Relaxed structures from a DFT study of the etch step (*Si)2(*SiBr)SiBr + H(g) → Si-H-Si, with the radical bridging the two atoms whose bond has parted (H• breaking the Si-Si back bond) on Si(100)-(2×1), with one Br on each dimer atom

They can include metastable forms and reference structures, such as a clean host or a free molecule. Learned potentials proposed many of the starting structures, and made any amorphous part.

A slab (Br8H17Si56, net moment 1 μB), relaxed in r2SCAN+rVV10 with the first 32 atoms held:
81
Lattice="10.8715 0 0 0 10.8715 0 0 0 25" pbc="T T F"
H 0.806 0.806 6.004
H 6.24 0.804 6
H 1.912 1.912 6.004
H 7.349 1.914 6
H 3.524 3.524 6.004
H 8.958 3.522 6
H 4.63 4.63 6.004
H 10.067 4.632 6
H 0.804 6.24 6
H 6.242 6.242 6.004
H 1.914 7.349 6
H 7.348 7.348 6.004
H 3.522 8.958 6
H 8.959 8.959 6.004
H 4.632 10.067 6
H 10.066 10.066 6.004
Si 0 0 6.927
Si 5.436 0 6.927
Si 2.718 2.718 6.927
Si 8.154 2.718 6.927
Si 0 5.436 6.927
Si 5.436 5.436 6.927
Si 2.718 8.154 6.927
Si 8.154 8.154 6.927
Si 4.077 1.359 8.286
Si 9.513 1.359 8.286
Si 1.359 4.077 8.286
Si 6.795 4.077 8.286
Si 4.077 6.795 8.286
Si 9.513 6.795 8.286
Si 1.359 9.513 8.286
Si 6.795 9.513 8.286
Si 8.132 0.022 9.642
Si 5.457 2.696 9.642
Si 10.85 2.74 9.642
Si 8.176 5.414 9.643
Si 2.696 5.457 9.643
Si 0.021 8.131 9.643
Si 5.414 8.175 9.642
Si 2.74 10.85 9.643
Si 1.358 1.359 10.921
Si 4.077 4.077 10.921
Si 6.794 6.796 10.921
Si 9.513 9.512 10.922
Si 6.795 1.359 11.077
Si 9.513 4.076 11.078
Si 1.359 6.795 11.078
Si 4.077 9.512 11.077
Si 0 0 12.243
Si 2.717 2.718 12.242
Si 5.435 5.436 12.242
Si 8.153 8.154 12.243
Si 8.154 2.718 12.475
Si 0 5.435 12.474
Si 2.718 8.153 12.475
Si 5.436 10.87 12.475
Si 9.577 1.292 13.725
Si 4.01 1.423 13.721
Si 1.425 4.011 13.724
Si 6.728 4.142 13.723
Si 4.143 6.729 13.725
Si 9.446 6.86 13.724
Si 6.86 9.446 13.725
Si 1.293 9.579 13.723
Si 2.213 0.504 14.932
Si 0.505 2.212 14.931
Si 4.931 3.22 14.931
Si 3.224 4.929 14.932
Si 7.648 5.939 14.934
Si 5.94 7.648 14.935
Si 10.366 8.657 14.932
Si 8.658 10.365 14.937
Br 8.144 0.005 17.034
Br 5.453 2.696 17.026
Br 10.86 2.729 17.029
Br 2.71 5.443 17.032
Br 8.164 5.419 17.03
Br 0.02 8.139 17.027
Br 5.426 8.165 17.031
Br 2.732 10.861 17.03
H 2.774 2.766 18.633

A slab (Br8H17Si56, net moment 1 μB), relaxed in r2SCAN+rVV10 with the first 32 atoms held:
81
Lattice="10.8715 0 0 0 10.8715 0 0 0 25" pbc="T T F"
H 0.806 0.806 6.004
H 6.24 0.804 6
H 1.912 1.912 6.004
H 7.35 1.914 6
H 3.524 3.524 6.004
H 8.958 3.522 6
H 4.63 4.63 6.004
H 10.067 4.632 6
H 0.804 6.24 6
H 6.242 6.242 6.004
H 7.348 7.348 6.004
H 1.914 7.35 6
H 3.522 8.958 6
H 8.959 8.959 6.004
H 4.632 10.067 6
H 10.066 10.066 6.004
Si 0 0 6.927
Si 5.436 0 6.927
Si 2.718 2.718 6.927
Si 8.154 2.718 6.927
Si 0 5.436 6.927
Si 5.436 5.436 6.927
Si 2.718 8.154 6.927
Si 8.154 8.154 6.927
Si 4.077 1.359 8.286
Si 9.513 1.359 8.286
Si 1.359 4.077 8.286
Si 6.795 4.077 8.286
Si 4.077 6.795 8.286
Si 9.513 6.795 8.286
Si 1.359 9.513 8.286
Si 6.795 9.513 8.286
Si 8.129 0.024 9.645
Si 5.452 2.701 9.639
Si 10.855 2.737 9.646
Si 8.181 5.411 9.649
Si 2.695 5.458 9.645
Si 0.023 8.129 9.637
Si 5.417 8.171 9.642
Si 2.736 10.856 9.638
Si 1.362 1.359 10.93
Si 4.072 4.075 10.927
Si 6.79 6.787 10.927
Si 9.512 9.504 10.912
Si 6.783 1.366 11.073
Si 9.528 4.077 11.088
Si 1.36 6.801 11.079
Si 4.078 9.519 11.06
Si 8.158 8.145 12.239
Si 10.864 10.862 12.235
Si 2.729 2.712 12.258
Si 5.413 5.437 12.259
Si 8.14 2.727 12.466
Si 0.017 5.445 12.495
Si 2.714 8.174 12.462
Si 5.432 10.866 12.467
Si 9.528 1.259 13.693
Si 4.013 1.402 13.74
Si 1.425 3.987 13.732
Si 6.734 4.164 13.729
Si 4.154 6.785 13.687
Si 9.442 6.854 13.735
Si 6.859 9.441 13.706
Si 1.29 9.582 13.727
Si 2.175 0.519 14.944
Si 0.427 2.195 14.876
Si 5.926 7.676 14.93
Si 10.369 8.648 14.927
Si 8.657 10.339 14.935
Si 5.035 3.141 14.97
Si 7.627 5.968 14.954
Si 3.008 4.247 15.47
H 2.582 3.17 16.411
Br 2.913 6.028 16.789
Br 10.669 2.836 16.917
Br 5.745 2.471 16.971
Br 10.842 8.128 17.034
Br 5.514 8.39 16.993
Br 2.63 0.041 17.067
Br 8.064 5.505 17.081
Br 8.296 10.821 17.07

A slab (Br8H17Si56), relaxed in r2SCAN+rVV10 with the first 32 atoms held:
81
Lattice="10.8715 0 0 0 10.8715 0 0 0 25" pbc="T T F"
H 0.806 0.806 6.004
H 6.24 0.804 6
H 1.912 1.912 6.004
H 7.349 1.914 6
H 3.524 3.524 6.004
H 8.958 3.522 6
H 4.63 4.63 6.004
H 10.067 4.632 6
H 0.804 6.24 6
H 6.242 6.242 6.004
H 1.914 7.349 6
H 7.348 7.348 6.004
H 3.522 8.958 6
H 8.959 8.959 6.004
H 4.632 10.067 6
H 10.066 10.066 6.004
Si 0 0 6.927
Si 5.436 0 6.927
Si 2.718 2.718 6.927
Si 8.154 2.718 6.927
Si 0 5.436 6.927
Si 5.436 5.436 6.927
Si 2.718 8.154 6.927
Si 8.154 8.154 6.927
Si 4.077 1.359 8.286
Si 9.513 1.359 8.286
Si 1.359 4.077 8.286
Si 6.795 4.077 8.286
Si 4.077 6.795 8.286
Si 9.513 6.795 8.286
Si 1.359 9.513 8.286
Si 6.795 9.513 8.286
Si 8.132 0.021 9.645
Si 5.456 2.701 9.643
Si 10.858 2.735 9.632
Si 8.159 5.422 9.631
Si 2.7 5.457 9.641
Si 0.024 8.133 9.64
Si 5.415 8.175 9.646
Si 2.744 10.845 9.645
Si 1.37 1.366 10.92
Si 4.092 4.096 10.929
Si 6.796 6.804 10.934
Si 9.524 9.516 10.921
Si 9.497 4.066 11.034
Si 6.786 1.361 11.077
Si 1.364 6.794 11.073
Si 4.088 9.511 11.091
Si 0.013 0.006 12.235
Si 2.743 2.718 12.227
Si 8.159 8.17 12.237
Si 5.454 5.435 12.257
Si 10.812 5.45 12.409
Si 5.434 0.018 12.492
Si 8.168 2.709 12.457
Si 2.719 8.147 12.482
Si 1.187 3.835 13.55
Si 9.555 1.253 13.714
Si 6.772 4.143 13.713
Si 4.214 6.785 13.733
Si 9.442 6.863 13.709
Si 6.889 9.475 13.724
Si 1.304 9.584 13.712
Si 3.997 1.445 13.751
H 2.158 4.66 14.593
Si 2.189 0.512 14.937
Si 0.438 2.152 14.933
Si 7.652 5.956 14.93
Si 5.994 7.694 14.916
Si 10.407 8.624 14.899
Si 8.7 10.322 14.94
Si 5.056 3.166 14.954
Si 3.639 5.064 15.184
Br 0.162 7.983 16.938
Br 5.665 2.472 16.973
Br 10.869 2.91 16.977
Br 5.444 8.322 16.979
Br 2.657 0.046 17.06
Br 8.098 5.478 17.055
Br 8.35 10.808 17.081
Br 3.116 5.427 17.29

A slab (Br8H17Si56, net moment 1 μB), relaxed in r2SCAN+rVV10 with the first 32 atoms held:
81
Lattice="10.8715 0 0 0 10.8715 0 0 0 25" pbc="T T F"
H 0.806 0.806 6.004
H 6.24 0.804 6
H 1.912 1.912 6.004
H 7.349 1.914 6
H 3.524 3.524 6.004
H 8.958 3.522 6
H 4.63 4.63 6.004
H 10.067 4.632 6
H 0.804 6.24 6
H 6.242 6.242 6.004
H 1.914 7.349 6
H 7.348 7.348 6.004
H 3.522 8.958 6
H 8.959 8.959 6.004
H 4.632 10.067 6
H 10.066 10.066 6.004
Si 0 0 6.927
Si 5.436 0 6.927
Si 2.718 2.718 6.927
Si 8.154 2.718 6.927
Si 0 5.436 6.927
Si 5.436 5.436 6.927
Si 2.718 8.154 6.927
Si 8.154 8.154 6.927
Si 4.077 1.359 8.286
Si 9.513 1.359 8.286
Si 1.359 4.077 8.286
Si 6.795 4.077 8.286
Si 4.077 6.795 8.286
Si 9.513 6.795 8.286
Si 1.359 9.513 8.286
Si 6.795 9.513 8.286
Si 2.732 0 9.633
Si 8.13 0.022 9.645
Si 5.452 2.694 9.64
Si 10.85 2.74 9.648
Si 8.189 5.407 9.648
Si 2.695 5.454 9.642
Si 0.02 8.125 9.638
Si 5.418 8.168 9.635
Si 1.349 1.363 10.939
Si 4.052 4.053 10.924
Si 6.786 6.774 10.917
Si 9.501 9.495 10.917
Si 4.09 9.535 11.035
Si 6.79 1.365 11.08
Si 9.526 4.067 11.102
Si 1.354 6.789 11.076
Si 5.422 5.404 12.225
Si 8.139 8.136 12.242
Si 10.849 10.861 12.236
Si 2.71 2.711 12.283
Si 2.706 8.215 12.398
Si 8.134 2.718 12.496
Si 0.026 5.426 12.508
Si 5.446 10.856 12.468
Si 4.299 6.96 13.515
Si 9.554 1.265 13.728
Si 4.008 1.38 13.724
Si 6.695 4.146 13.747
Si 9.434 6.835 13.712
Si 6.907 9.477 13.737
Si 1.294 9.581 13.703
Si 1.425 3.98 13.801
Si 2.189 0.5 14.945
Si 0.453 2.177 14.923
H 3.555 6.007 14.864
Si 7.622 5.96 14.942
Si 5.968 7.711 14.918
Si 10.413 8.6 14.899
Si 4.984 3.096 14.981
Si 8.719 10.318 14.971
Si 3.125 4.568 15.343
Br 5.779 2.4 16.935
Br 0.241 7.923 16.904
Br 10.59 2.65 16.971
Br 5.169 8.071 16.966
Br 2.664 0.067 17.072
Br 8.082 5.516 17.07
Br 8.233 10.565 17.128
Br 2.68 4.672 17.508
